Relaxed structures: R-3m KNdS2(10-14) on F-43m GaAs(110)

2 cells of KNdS2(10-14) on 3 of GaAs(110), with [1-210] along [1-10]; the film is strained by −3.0% and −4.2% in the plane and +2.0% along its normal. The learned potential PET-MAD placed the film on the substrate, for up to three pairs of terminations. DFT then relaxed up to 6 Å on each side of the interface, with the rest of the substrate held and the rest of the film rigid, and the same atoms of each slab alone.

The interface (36 As, 36 Ga, 12 K, 12 Nd and 24 S atoms), relaxed in r2SCAN+rVV10:
120
Lattice="3.9949 0 0 0 16.9491 0 0 0 56" pbc="T T F"
As 3.987 1.229 7.4
As 3.987 6.878 7.4
As 3.987 12.528 7.4
Ga 1.99 2.421 8.07
Ga 1.99 8.071 8.07
Ga 1.99 13.72 8.07
Ga 3.994 0.015 9.554
Ga 3.994 5.665 9.554
Ga 3.994 11.314 9.554
As 1.995 4.246 9.654
As 1.995 9.896 9.654
As 1.995 15.546 9.654
As 3.994 1.387 11.62
As 3.994 7.037 11.62
As 3.994 12.687 11.62
Ga 1.997 2.811 11.651
Ga 1.997 8.46 11.651
Ga 1.997 14.11 11.651
Ga 0 0 13.633
As 1.998 4.237 13.633
Ga 0 5.65 13.633
As 1.998 9.887 13.633
Ga 0 11.299 13.633
As 1.998 15.537 13.633
As 0 1.412 15.63
Ga 1.998 2.825 15.63
As 0 7.062 15.63
Ga 1.998 8.475 15.63
As 0 12.712 15.63
Ga 1.998 14.124 15.63
Ga 0 0 17.628
As 1.998 4.237 17.628
Ga 0 5.65 17.628
As 1.998 9.887 17.628
Ga 0 11.299 17.628
As 1.998 15.537 17.628
As 0 1.412 19.625
Ga 1.998 2.825 19.625
As 0 7.062 19.625
Ga 1.998 8.475 19.625
As 0 12.712 19.625
Ga 1.998 14.124 19.625
Ga 0 0 21.623
As 1.998 4.237 21.623
Ga 0 5.65 21.623
As 1.998 9.887 21.623
Ga 0 11.299 21.623
As 1.998 15.537 21.623
As 0 1.412 23.62
Ga 1.998 2.825 23.62
As 0 7.062 23.62
Ga 1.998 8.475 23.62
As 0 12.712 23.62
Ga 1.998 14.124 23.62
As 1.998 4.265 25.595
Ga 0.001 11.277 25.597
As 1.998 15.517 25.635
Ga 0.001 16.941 25.596
Ga 0 5.677 25.658
As 1.998 9.857 25.66
As 0.001 1.496 27.514
Ga 1.998 2.909 27.624
As 0.001 12.739 27.618
As 0.001 6.994 27.748
Ga 1.998 8.398 27.663
Ga 1.999 14.17 27.698
Ga 0.001 16.699 29.13
Ga 0.001 10.913 29.177
As 1.998 3.99 29.739
Ga 0 5.375 29.686
As 1.998 9.733 29.798
As 1.999 15.492 29.799
S 0.001 6.363 31.874
K 1.999 12.377 32.476
Nd 1.999 8.219 32.645
K 1.999 3.862 32.865
S 0.001 14.567 32.92
S 0.001 1.485 33.03
S 0.001 10.098 33.017
Nd 1.999 16.415 32.952
S 1.999 7.992 35.458
Nd 0.001 9.985 35.842
S 1.999 16.529 35.772
Nd 0.001 1.512 35.854
K 0.001 14.208 35.948
K 0.001 5.771 35.986
S 1.999 3.503 36.097
S 1.999 11.89 36.109
S 0.002 1.397 38.737
S 0.002 9.872 38.737
Nd 1.998 3.408 38.948
K 1.998 7.646 38.947
Nd 1.998 11.882 38.948
K 1.998 16.12 38.947
S 3.994 5.421 39.162
S 3.994 13.896 39.162
S 2 3.329 41.811
S 2 11.804 41.811
K 0.001 1.104 42.021
Nd 0 5.34 42.022
K 0.001 9.578 42.021
Nd 0 13.815 42.022
S 1.996 7.354 42.235
S 1.996 15.828 42.235
S 0.002 5.391 44.956
S 0.002 13.865 44.956
K 2 3.155 45.168
Nd 1.999 7.357 45.163
K 2 11.63 45.168
Nd 1.999 15.832 45.163
S 0 0.897 45.303
S 0 9.372 45.303
Nd 0.002 1.022 48.13
S 2.003 7.472 48.059
Nd 0.002 9.496 48.13
S 2.003 15.947 48.059
S 2.001 2.884 48.441
K 0.006 5.172 48.372
S 2.001 11.359 48.441
K 0.006 13.647 48.372

The strained slab of R-3m KNdS2(10-14) alone (12 K, 12 Nd and 24 S atoms), relaxed in r2SCAN+rVV10:
48
Lattice="3.9949 0 0 0 16.9491 0 0 0 30.24" pbc="T T F"
K 2 12.271 7.246
K 2 3.797 7.253
S 0.002 6.129 7.257
S 0.002 14.603 7.256
S 0.002 1.473 7.642
Nd 2 7.957 7.643
S 0.002 9.948 7.642
Nd 2 16.431 7.643
S 1.999 8.071 10.387
S 1.999 16.545 10.387
Nd 0.002 1.585 10.501
K 0.002 5.771 10.505
Nd 0.002 10.06 10.501
K 0.002 14.245 10.504
S 1.999 3.511 10.712
S 1.999 11.986 10.712
S 0.003 1.513 13.372
S 0.003 9.987 13.372
Nd 1.998 3.523 13.583
K 1.998 7.761 13.582
Nd 1.998 11.998 13.583
K 1.998 16.236 13.582
S 3.994 5.537 13.797
S 3.994 14.011 13.797
S 2 3.445 16.445
S 2 11.919 16.445
K 0.001 1.219 16.656
Nd 0.001 5.455 16.656
K 0.001 9.694 16.656
Nd 0.001 13.93 16.656
S 1.997 7.469 16.87
S 1.997 15.944 16.87
S 0.003 5.506 19.59
S 0.003 13.981 19.59
K 2.001 3.271 19.803
Nd 1.999 7.473 19.798
K 2.001 11.745 19.803
Nd 1.999 15.947 19.798
S 0 1.013 19.938
S 0 9.487 19.938
S 2.004 7.588 22.694
S 2.004 16.062 22.694
Nd 0.002 1.137 22.765
Nd 0.002 9.612 22.765
K 0.007 5.287 23.007
K 0.007 13.762 23.007
S 2.001 2.999 23.076
S 2.001 11.474 23.076
